Relaxed structures: Ia-3 Gd2O3(110) on Pnna GeAsSe(001)

2 cells of Gd2O3(110) on 3 of GeAsSe(001), with [001] along [010]; the film is strained by +0.8% and −4.9% in the plane and +2.1% along its normal. The learned potential PET-MAD placed the film on the substrate, for up to three pairs of terminations. DFT then relaxed up to 6 Å on each side of the interface, with the rest of the substrate held and the rest of the film rigid, and the same atoms of each slab alone.

The strained slab of Ia-3 Gd2O3(110) alone (80 Gd and 120 O atoms), relaxed in r2SCAN+rVV10:
200
Lattice="0 10.1889 0 -15.2734 0 0 0 0 30.72" pbc="T T F"
Gd -1.582 0.805 6.487
O -3.81 4.364 6.462
Gd -9.219 5.9 6.487
O -11.447 9.458 6.462
O -7.847 0.068 6.551
O -15.035 2.072 6.558
O -0.21 5.162 6.551
O -7.398 7.167 6.558
Gd -13.362 0.535 6.678
Gd -5.75 0.582 6.744
O -11.271 5.058 6.745
Gd -5.725 5.63 6.678
Gd -13.387 5.677 6.744
O -3.634 10.152 6.745
O -7.757 4.389 6.761
O -0.12 9.484 6.761
Gd -9.89 0.853 6.905
O -11.816 2.038 6.871
Gd -2.254 5.948 6.905
O -4.18 7.132 6.871
O -5.695 2.13 8.204
Gd -0.235 3.466 8.191
O -13.331 7.224 8.205
Gd -7.872 8.56 8.191
O -2.025 1.919 8.307
O -9.662 7.013 8.307
O -9.432 2.465 8.474
Gd -3.833 3.414 8.472
Gd -11.432 3.477 8.458
O -1.795 7.559 8.474
Gd -11.469 8.508 8.473
Gd -3.795 8.571 8.458
O -13.504 4.471 8.565
O -5.868 9.566 8.565
Gd -7.45 3.438 8.775
O -2.054 4.77 8.796
O -5.604 4.919 8.752
Gd -15.087 8.532 8.775
O -9.691 9.865 8.796
O -13.241 10.013 8.752
Gd -5.492 0.907 10.25
O -11.692 2.002 10.325
O -15.191 2.542 10.298
Gd -13.129 6.001 10.25
O -4.055 7.097 10.325
O -7.554 7.636 10.298
O -11.165 4.782 10.406
O -3.529 9.877 10.406
Gd -9.586 1.231 10.468
Gd -1.916 1.247 10.473
O -7.962 4.771 10.542
Gd -9.553 6.342 10.473
Gd -1.949 6.326 10.468
O -0.325 9.866 10.542
O -7.444 1.97 10.621
O -3.928 2.505 10.588
O -15.081 7.064 10.621
O -11.564 7.599 10.589
Gd -13.618 0.924 10.7
Gd -5.982 6.018 10.7
O -1.845 4.771 12.089
O -9.482 9.866 12.089
Gd -11.709 3.463 12.166
O -13.509 4.949 12.186
Gd -4.073 8.557 12.166
O -5.872 10.044 12.186
O -5.609 4.426 12.315
O -13.246 9.52 12.315
Gd -7.653 3.456 12.4
Gd -0.018 3.459 12.399
Gd -7.654 8.553 12.399
Gd -0.016 8.551 12.4
O -9.7 2.49 12.487
O -2.064 7.584 12.487
O -1.798 1.966 12.613
Gd -3.598 3.454 12.634
O -9.435 7.061 12.613
Gd -11.235 8.548 12.634
O -13.466 2.145 12.71
O -5.829 7.239 12.71
Gd -9.314 0.907 14.09
Gd -1.677 6.002 14.09
O -11.403 4.42 14.203
O -7.87 4.942 14.193
O -3.766 9.514 14.203
O -0.234 10.036 14.193
Gd -13.375 0.589 14.331
Gd -5.741 0.584 14.334
O -7.347 2.152 14.257
Gd -13.378 5.679 14.334
Gd -5.739 5.684 14.331
O -14.984 7.246 14.257
O -4.134 2.149 14.412
O -11.77 7.244 14.412
O -0.081 4.404 14.466
O -3.608 4.931 14.471
O -7.718 9.499 14.466
O -11.245 10.026 14.471
Gd -2.171 0.917 14.578
Gd -9.808 6.011 14.578
O -9.697 1.964 16.049
O -13.291 2.138 15.956
Gd -7.892 3.459 16.029
O -2.06 7.058 16.049
O -5.654 7.232 15.956
Gd -0.256 8.554 16.029
O -1.792 2.495 16.187
O -9.429 7.59 16.187
Gd -11.471 3.458 16.266
Gd -3.836 3.461 16.266
O -5.881 4.424 16.348
Gd -11.472 8.556 16.266
Gd -3.834 8.552 16.266
O -13.518 9.518 16.348
Gd -15.049 3.456 16.503
O -13.246 4.951 16.484
Gd -7.413 8.55 16.503
O -5.609 10.045 16.484
O -9.652 4.778 16.575
O -2.016 9.873 16.575
Gd -13.136 0.907 17.956
Gd -5.499 6.002 17.956
O -4.065 1.987 18.06
O -7.59 2.51 18.066
O -3.537 4.767 18.122
O -11.701 7.082 18.06
O -15.227 7.604 18.066
O -11.174 9.861 18.122
Gd -9.567 1.237 18.199
Gd -1.932 1.234 18.201
Gd -9.569 6.329 18.201
Gd -1.93 6.331 18.199
O -15.074 1.973 18.34
O -11.541 2.498 18.331
O -0.323 4.761 18.277
O -7.437 7.067 18.34
O -3.905 7.592 18.331
O -7.959 9.855 18.277
Gd -5.995 0.913 18.442
Gd -13.632 6.008 18.442
O -9.488 4.773 19.771
O -1.852 9.867 19.771
Gd -4.084 3.458 19.865
O -5.876 4.942 19.873
Gd -11.721 8.552 19.865
O -13.512 10.037 19.873
O -13.25 4.404 20.011
O -5.613 9.499 20.011
Gd -7.646 3.462 20.074
Gd -0.027 3.458 20.075
Gd -7.663 8.553 20.075
Gd -0.009 8.557 20.074
O -2.074 2.5 20.152
O -9.711 7.595 20.152
O -9.418 1.99 20.324
Gd -11.22 3.466 20.289
O -1.782 7.084 20.324
Gd -3.584 8.56 20.289
O -5.846 2.121 20.401
O -13.482 7.215 20.401
Gd -1.674 0.946 21.753
Gd -9.311 6.04 21.753
O -15.007 2.139 21.866
O -3.76 4.463 21.85
O -0.27 4.926 21.87
O -7.371 7.234 21.866
O -11.397 9.557 21.85
O -7.907 10.021 21.87
Gd -13.368 0.638 22.017
Gd -5.789 0.555 22.048
Gd -13.425 5.65 22.048
Gd -5.731 5.733 22.017
O -11.735 2.189 22.105
O -7.688 4.439 22.091
O -11.267 4.959 22.099
O -4.098 7.283 22.105
O -0.051 9.534 22.091
O -3.63 10.054 22.099
Gd -9.769 0.988 22.373
Gd -2.132 6.083 22.373
O -5.697 2.155 23.528
O -13.333 7.249 23.528
O -2.101 2.023 23.587
Gd -0.345 3.492 23.587
O -9.738 7.118 23.587
Gd -7.981 8.586 23.587
Gd -11.451 3.573 23.708
Gd -3.814 8.667 23.708
O -9.4 2.738 23.818
Gd -3.799 3.487 23.776
O -1.764 7.833 23.818
Gd -11.436 8.582 23.776
Gd -7.284 3.474 23.942
O -13.519 4.116 23.861
Gd -14.92 8.568 23.942
O -5.882 9.211 23.861
O -2.044 4.748 24.115
O -5.642 4.906 24.065
O -9.68 9.842 24.115
O -13.279 10 24.065

The interface (48 As, 80 Gd, 48 Ge, 120 O and 48 Se atoms), relaxed in r2SCAN+rVV10:
344
Lattice="0 10.1889 0 -15.2734 0 0 0 0 56" pbc="T T F"
Se -10.534 1.583 7.426
Se -5.443 1.583 7.426
Se -0.352 1.583 7.426
Se -12.373 8.609 7.424
Se -7.282 8.609 7.424
Se -2.191 8.609 7.424
As -13.125 4.232 7.702
As -8.034 4.232 7.702
As -2.943 4.232 7.702
As -14.871 5.965 7.7
As -9.78 5.965 7.7
As -4.689 5.965 7.7
Ge -11.45 0 8.908
Ge -6.359 0 8.908
Ge -1.268 0 8.908
Ge -14.243 2.556 9.1
Ge -9.152 2.556 9.1
Ge -4.061 2.556 9.1
Ge -13.752 7.64 9.102
Ge -8.661 7.64 9.102
Ge -3.57 7.64 9.102
Ge -11.453 5.096 9.304
Ge -6.362 5.096 9.304
Ge -1.27 5.096 9.304
As -13.128 0.879 10.5
As -8.037 0.879 10.5
As -2.946 0.879 10.5
As -14.868 9.315 10.506
As -9.777 9.315 10.506
As -4.686 9.315 10.506
Se -10.555 3.491 10.78
Se -5.464 3.491 10.78
Se -0.373 3.491 10.78
Se -12.348 6.698 10.779
Se -7.257 6.698 10.779
Se -2.166 6.698 10.779
Se -13.093 3.502 13.403
Se -8.002 3.502 13.403
Se -2.91 3.502 13.403
Se -14.909 6.687 13.403
Se -9.818 6.687 13.403
Se -4.726 6.687 13.403
As -10.582 0.873 13.638
As -5.491 0.873 13.638
As -0.4 0.873 13.638
As -12.328 9.316 13.638
As -7.237 9.316 13.638
As -2.146 9.316 13.638
Ge -14.001 5.094 14.889
Ge -8.91 5.094 14.889
Ge -3.818 5.094 14.889
Ge -11.678 2.547 15.064
Ge -6.587 2.547 15.064
Ge -1.496 2.547 15.064
Ge -11.232 7.642 15.064
Ge -6.141 7.642 15.064
Ge -1.05 7.642 15.064
Ge -14.001 0 15.24
Ge -8.91 0 15.24
Ge -3.818 0 15.24
As -10.582 4.222 16.491
As -5.491 4.222 16.491
As -0.4 4.222 16.491
As -12.328 5.967 16.491
As -7.237 5.967 16.491
As -2.146 5.967 16.491
Se -13.093 1.592 16.726
Se -8.002 1.592 16.726
Se -2.91 1.592 16.726
Se -14.909 8.597 16.726
Se -9.818 8.597 16.726
Se -4.726 8.597 16.726
Se -10.547 1.592 19.325
Se -5.456 1.592 19.325
Se -0.365 1.592 19.325
Se -12.363 8.597 19.325
Se -7.272 8.597 19.325
Se -2.181 8.597 19.325
As -13.128 4.222 19.559
As -8.037 4.222 19.559
As -2.945 4.222 19.559
As -14.874 5.967 19.559
As -9.783 5.967 19.559
As -4.691 5.967 19.559
Ge -11.455 0 20.81
Ge -6.364 0 20.81
Ge -1.273 0 20.81
Ge -14.224 2.547 20.986
Ge -9.133 2.547 20.986
Ge -4.041 2.547 20.986
Ge -13.778 7.642 20.986
Ge -8.687 7.642 20.986
Ge -3.595 7.642 20.986
Ge -11.455 5.094 21.161
Ge -6.364 5.094 21.161
Ge -1.273 5.094 21.161
As -13.128 0.873 22.412
As -8.037 0.873 22.412
As -2.945 0.873 22.412
As -14.874 9.316 22.412
As -9.783 9.316 22.412
As -4.691 9.316 22.412
Se -10.547 3.502 22.647
Se -5.456 3.502 22.647
Se -0.365 3.502 22.647
Se -12.363 6.687 22.647
Se -7.272 6.687 22.647
Se -2.181 6.687 22.647
Se -13.174 3.399 25.222
Se -9.759 6.631 25.19
Se -4.691 6.574 25.237
Se -15.063 6.663 25.214
Se -8.071 3.401 25.338
Se -2.865 3.397 25.357
As -5.519 0.847 25.513
As -10.552 0.872 25.5
As -12.309 9.338 25.456
As -7.232 9.269 25.486
As -0.373 0.838 25.642
As -2.157 9.332 25.631
Ge -14.005 5.101 26.631
Ge -3.83 5.006 26.779
Ge -8.896 5.09 26.761
Ge -6.152 7.525 26.847
Ge -11.25 7.579 26.788
Ge -11.733 2.513 26.904
Ge -6.612 2.483 26.976
Ge -1.075 7.602 26.983
Ge -1.513 2.451 27.086
Ge -8.909 10.123 27.102
Ge -3.881 0.05 27.166
Ge -13.9 10.143 27.166
As -10.66 4.245 28.239
As -0.349 4.239 28.285
As -12.386 5.999 28.304
As -5.527 4.165 28.399
As -2.157 5.895 28.397
As -7.259 5.958 28.408
Se -9.773 8.413 28.499
Se -4.761 8.517 28.54
Se -14.73 8.405 28.55
Se -12.912 1.465 28.701
Se -7.992 1.455 28.674
Se -2.97 1.56 28.746
O -8.918 5.453 30.994
O -1.287 0.372 31.088
O -4.825 0.645 31.092
O -12.514 5.63 31.071
Gd -6.564 9.414 31.111
Gd -14.22 4.174 31.174
O -5.143 4.958 31.29
O -12.791 9.974 31.314
O -1.039 3.4 31.4
Gd -10.675 4.129 31.389
O -8.624 8.548 31.381
Gd -3.06 9.28 31.378
Gd -10.689 9.449 31.413
Gd -3.062 4.336 31.452
O -8.968 2.681 31.575
Gd -7.198 4.187 31.591
O -1.374 7.778 31.569
Gd -14.873 9.278 31.587
O -12.611 2.869 31.65
O -5.034 8.073 31.722
Gd -9.016 6.811 32.797
Gd -1.397 1.695 32.864
O -10.987 8.029 33.04
O -6.934 0.077 33.087
O -10.531 0.593 33.109
O -3.363 2.947 33.096
O -14.578 5.132 33.087
O -2.907 5.69 33.113
Gd -12.689 1.282 33.19
Gd -4.973 1.359 33.199
Gd -12.612 6.442 33.164
Gd -5.059 6.422 33.173
O -10.629 5.167 33.333
O -7.167 5.622 33.321
O -3.012 0.06 33.352
O -14.798 0.534 33.359
O -6.614 2.884 33.351
O -14.258 7.954 33.351
Gd -8.556 1.655 33.482
Gd -0.925 6.75 33.469
O -12.715 2.86 34.846
O -1.036 2.698 34.937
O -8.673 7.769 34.908
O -5.081 7.953 34.862
Gd -10.484 9.26 34.929
Gd -2.853 4.189 34.95
O -8.966 3.212 35.09
O -1.33 8.304 35.086
O -12.502 0.048 35.244
Gd -14.536 4.189 35.168
Gd -6.923 4.199 35.172
O -4.877 5.157 35.238
Gd -14.556 9.279 35.173
Gd -6.901 9.275 35.153
O -12.76 5.708 35.348
O -5.135 0.597 35.37
Gd -10.965 4.199 35.382
Gd -3.334 9.285 35.392
O -8.756 0.391 35.478
O -1.112 5.499 35.475
Gd -12.889 1.638 36.852
Gd -5.253 6.732 36.852
O -14.851 0.403 37.019
O -6.687 2.718 36.957
O -3.161 3.24 36.963
O -7.214 5.498 37.019
O -14.323 7.812 36.957
O -10.798 8.335 36.963
Gd -8.819 1.965 37.097
Gd -1.184 1.967 37.096
Gd -8.821 7.062 37.096
Gd -1.182 7.059 37.097
O -2.792 0.397 37.174
O -10.951 2.704 37.237
O -14.484 3.228 37.227
O -10.429 5.492 37.174
O -3.315 7.798 37.237
O -6.847 8.323 37.227
Gd -4.756 1.644 37.339
Gd -12.393 6.739 37.339
O -8.906 0.407 38.718
O -1.269 5.502 38.718
O -12.516 0.586 38.816
Gd -6.679 4.194 38.796
O -4.879 5.68 38.816
Gd -14.315 9.288 38.796
O -5.142 0.062 38.945
O -12.779 5.156 38.945
Gd -10.735 4.187 39.03
Gd -3.097 4.189 39.029
Gd -10.734 9.284 39.029
Gd -3.098 9.281 39.03
O -8.688 3.221 39.116
O -1.051 8.315 39.116
O -1.316 2.697 39.242
O -8.953 7.792 39.242
O -4.922 2.875 39.34
Gd -14.79 4.184 39.264
O -12.559 7.97 39.34
Gd -7.153 9.279 39.264
Gd -9.075 1.638 40.72
Gd -1.438 6.732 40.72
O -14.622 0.056 40.833
O -2.881 0.578 40.823
O -6.985 5.151 40.833
O -10.518 5.673 40.823
O -11.041 2.882 40.886
O -3.404 7.977 40.886
Gd -12.647 1.315 40.964
Gd -5.013 1.32 40.961
O -14.254 2.88 41.042
Gd -12.65 6.414 40.961
Gd -5.011 6.409 40.964
O -6.618 7.974 41.042
O -10.67 0.041 41.096
O -7.144 0.568 41.101
O -3.034 5.135 41.096
O -14.78 5.662 41.101
Gd -0.944 1.648 41.208
Gd -8.581 6.742 41.208
O -5.097 2.868 42.586
O -12.734 7.963 42.586
O -8.691 2.695 42.679
Gd -10.496 4.19 42.659
O -1.054 7.789 42.679
Gd -2.859 9.284 42.659
O -1.322 3.226 42.817
O -8.959 8.32 42.817
Gd -14.552 4.192 42.896
Gd -6.917 4.189 42.896
Gd -14.554 9.283 42.896
Gd -6.916 9.286 42.896
O -4.87 0.06 42.978
O -12.507 5.154 42.978
O -12.779 0.587 43.114
Gd -3.339 4.187 43.133
O -5.142 5.682 43.114
Gd -10.975 9.281 43.133
O -1.099 0.415 43.205
O -8.736 5.509 43.205
Gd -5.252 1.657 44.547
Gd -12.889 6.752 44.547
O -14.327 2.698 44.63
O -10.815 3.219 44.645
O -6.69 7.793 44.63
O -3.178 8.314 44.645
O -7.229 0.413 44.708
O -14.866 5.508 44.708
O -10.425 0.424 44.848
Gd -8.817 1.97 44.77
Gd -1.208 1.979 44.778
O -2.788 5.518 44.848
Gd -8.845 7.073 44.778
Gd -1.181 7.065 44.77
O -3.324 2.727 44.913
O -6.837 3.261 44.944
O -10.961 7.821 44.913
O -14.473 8.355 44.944
Gd -12.379 1.647 44.988
Gd -4.743 6.741 44.988
O -1.331 0.412 46.396
O -4.869 0.525 46.425
Gd -14.331 4.153 46.448
O -8.967 5.506 46.396
O -12.505 5.62 46.425
Gd -6.695 9.248 46.448
O -12.763 0.07 46.623
O -5.126 5.164 46.623
O -1.054 3.223 46.73
Gd -10.735 4.154 46.733
Gd -3.059 4.199 46.748
O -8.691 8.318 46.73
Gd -3.098 9.249 46.733
Gd -10.695 9.293 46.748
O -8.939 2.689 46.891
O -1.302 7.783 46.891
O -12.57 2.849 47.007
Gd -7.149 4.211 47.002
O -4.933 7.944 47.007
Gd -14.786 9.305 47.002
Gd -1.531 1.579 48.262
O -3.429 2.767 48.3
Gd -9.167 6.673 48.262
O -11.066 7.861 48.3
O -6.978 0.041 48.397
O -10.52 0.708 48.438
Gd -12.646 1.277 48.411
O -14.615 5.135 48.397
O -2.883 5.802 48.438
Gd -5.009 6.371 48.411
Gd -4.981 1.291 48.459
Gd -12.618 6.386 48.459
O -14.748 0.84 48.598
Gd -8.458 1.517 48.634
O -6.671 2.796 48.587
O -7.111 5.935 48.598
Gd -0.821 6.612 48.634
O -14.307 7.891 48.587
O -3.092 0.034 48.692
O -10.729 5.128 48.692

The strained slab of Ia-3 Gd2O3(110) alone (80 Gd and 120 O atoms), relaxed in r2SCAN+rVV10:
200
Lattice="0 10.1889 0 -15.2734 0 0 0 0 30.72" pbc="T T F"
O -1.288 0.37 6.458
O -4.878 0.578 6.514
O -8.925 5.464 6.458
O -12.515 5.672 6.514
Gd -14.201 4.236 6.612
Gd -6.564 9.331 6.612
O -5.143 4.879 6.722
O -12.78 9.973 6.722
O -1.016 3.435 6.781
Gd -10.694 4.196 6.797
O -8.653 8.529 6.78
Gd -3.057 9.291 6.797
Gd -3.061 4.323 6.88
Gd -10.697 9.418 6.88
O -9.002 2.686 6.985
Gd -7.22 4.191 7
O -1.365 7.781 6.985
Gd -14.857 9.286 7
O -12.63 2.909 7.094
O -4.993 8.003 7.094
Gd -1.38 1.705 8.242
Gd -9.017 6.8 8.242
O -6.938 0.046 8.526
O -10.537 0.581 8.539
O -3.348 2.929 8.508
O -14.575 5.14 8.526
O -2.901 5.675 8.539
O -10.984 8.024 8.508
Gd -12.689 1.295 8.598
Gd -4.978 1.357 8.608
Gd -5.052 6.39 8.598
Gd -12.615 6.452 8.607
O -3.001 0.064 8.758
O -14.799 0.524 8.753
O -6.627 2.868 8.768
O -10.638 5.158 8.758
O -7.162 5.619 8.753
O -14.263 7.962 8.768
Gd -8.567 1.661 8.892
Gd -0.93 6.755 8.891
O -1.031 2.681 10.347
O -12.717 2.852 10.274
O -8.668 7.775 10.347
O -5.08 7.946 10.274
Gd -2.845 4.173 10.373
Gd -10.482 9.267 10.373
O -8.967 3.207 10.51
O -1.331 8.301 10.51
Gd -14.536 4.181 10.596
Gd -6.922 4.186 10.594
Gd -14.559 9.281 10.594
Gd -6.899 9.275 10.596
O -12.508 0.047 10.663
O -4.872 5.141 10.663
O -5.125 0.6 10.782
Gd -10.968 4.189 10.809
O -12.762 5.695 10.782
Gd -3.332 9.283 10.809
O -8.75 0.395 10.899
O -1.113 5.49 10.898
Gd -12.889 1.63 12.276
Gd -5.252 6.725 12.276
O -14.85 0.396 12.443
O -6.686 2.71 12.381
O -3.16 3.233 12.387
O -7.213 5.49 12.443
O -14.323 7.805 12.381
O -10.797 8.327 12.387
Gd -8.818 1.957 12.521
Gd -1.184 1.96 12.52
Gd -8.82 7.054 12.52
Gd -1.182 7.052 12.521
O -2.791 0.39 12.598
O -10.428 5.484 12.598
O -10.95 2.696 12.661
O -14.483 3.22 12.651
O -3.314 7.79 12.661
O -6.846 8.315 12.651
Gd -4.755 1.636 12.763
Gd -12.392 6.731 12.763
O -8.905 0.4 14.142
O -1.268 5.494 14.142
O -12.515 0.578 14.24
Gd -6.678 4.186 14.22
O -4.878 5.673 14.24
Gd -14.315 9.28 14.22
O -5.141 0.054 14.369
O -12.778 5.149 14.369
O -8.687 3.213 14.54
Gd -10.734 4.179 14.454
Gd -3.096 4.181 14.453
O -1.05 8.307 14.54
Gd -10.733 9.276 14.453
Gd -3.098 9.274 14.454
O -1.315 2.689 14.666
Gd -14.789 4.177 14.688
O -8.952 7.784 14.666
Gd -7.153 9.271 14.688
O -4.922 2.868 14.764
O -12.558 7.962 14.764
Gd -9.074 1.63 16.144
Gd -1.437 6.725 16.144
O -2.88 0.571 16.247
O -10.517 5.665 16.247
O -14.621 0.048 16.257
O -11.04 2.875 16.31
O -6.985 5.143 16.257
O -3.404 7.969 16.31
Gd -12.647 1.307 16.388
Gd -5.012 1.312 16.385
Gd -12.649 6.407 16.385
Gd -5.01 6.402 16.388
O -10.67 0.033 16.52
O -7.143 0.56 16.525
O -14.254 2.872 16.466
O -3.033 5.127 16.52
O -14.78 5.654 16.525
O -6.617 7.967 16.466
Gd -0.943 1.64 16.631
Gd -8.58 6.734 16.631
O -5.096 2.86 18.01
O -12.733 7.955 18.01
O -8.69 2.687 18.103
Gd -10.495 4.182 18.083
O -1.054 7.781 18.103
Gd -2.858 9.277 18.083
O -1.322 3.218 18.241
O -8.959 8.312 18.241
Gd -14.552 4.184 18.32
Gd -6.917 4.181 18.32
Gd -14.553 9.275 18.32
Gd -6.915 9.278 18.32
O -4.869 0.052 18.402
O -12.506 5.147 18.402
O -12.778 0.58 18.538
O -5.141 5.674 18.538
O -1.098 0.407 18.629
Gd -3.338 4.179 18.557
O -8.735 5.501 18.629
Gd -10.975 9.273 18.557
Gd -5.251 1.649 19.971
Gd -12.888 6.744 19.971
O -7.228 0.406 20.132
O -14.326 2.691 20.054
O -10.814 3.212 20.069
O -14.865 5.5 20.132
O -6.689 7.785 20.054
O -3.177 8.306 20.069
Gd -8.817 1.962 20.194
Gd -1.207 1.971 20.201
Gd -8.844 7.066 20.201
Gd -1.18 7.057 20.194
O -10.424 0.416 20.273
O -3.323 2.719 20.337
O -2.787 5.51 20.273
O -10.96 7.813 20.337
Gd -12.379 1.639 20.412
O -6.836 3.253 20.369
Gd -4.742 6.733 20.412
O -14.473 8.348 20.369
O -1.33 0.404 21.82
O -4.868 0.518 21.849
O -8.967 5.498 21.82
O -12.505 5.612 21.849
Gd -14.331 4.146 21.872
Gd -6.694 9.24 21.872
O -12.762 0.062 22.047
O -5.125 5.157 22.047
O -1.053 3.215 22.154
Gd -10.734 4.146 22.157
Gd -3.058 4.191 22.172
O -8.69 8.31 22.154
Gd -3.098 9.241 22.157
Gd -10.694 9.285 22.172
O -8.938 2.681 22.315
O -1.302 7.776 22.315
O -12.569 2.841 22.431
Gd -7.149 4.203 22.426
O -4.933 7.936 22.431
Gd -14.785 9.297 22.426
Gd -1.53 1.571 23.686
O -3.428 2.759 23.724
Gd -9.167 6.665 23.686
O -11.065 7.854 23.724
O -6.978 0.033 23.821
Gd -12.645 1.269 23.835
O -14.614 5.127 23.821
Gd -5.008 6.363 23.835
O -10.52 0.7 23.863
Gd -4.981 1.284 23.883
O -2.883 5.794 23.863
Gd -12.617 6.378 23.883
O -14.747 0.832 24.022
O -6.67 2.788 24.012
O -7.111 5.927 24.022
O -14.307 7.883 24.012
O -3.092 0.026 24.116
Gd -8.457 1.51 24.058
O -10.728 5.121 24.116
Gd -0.82 6.604 24.058
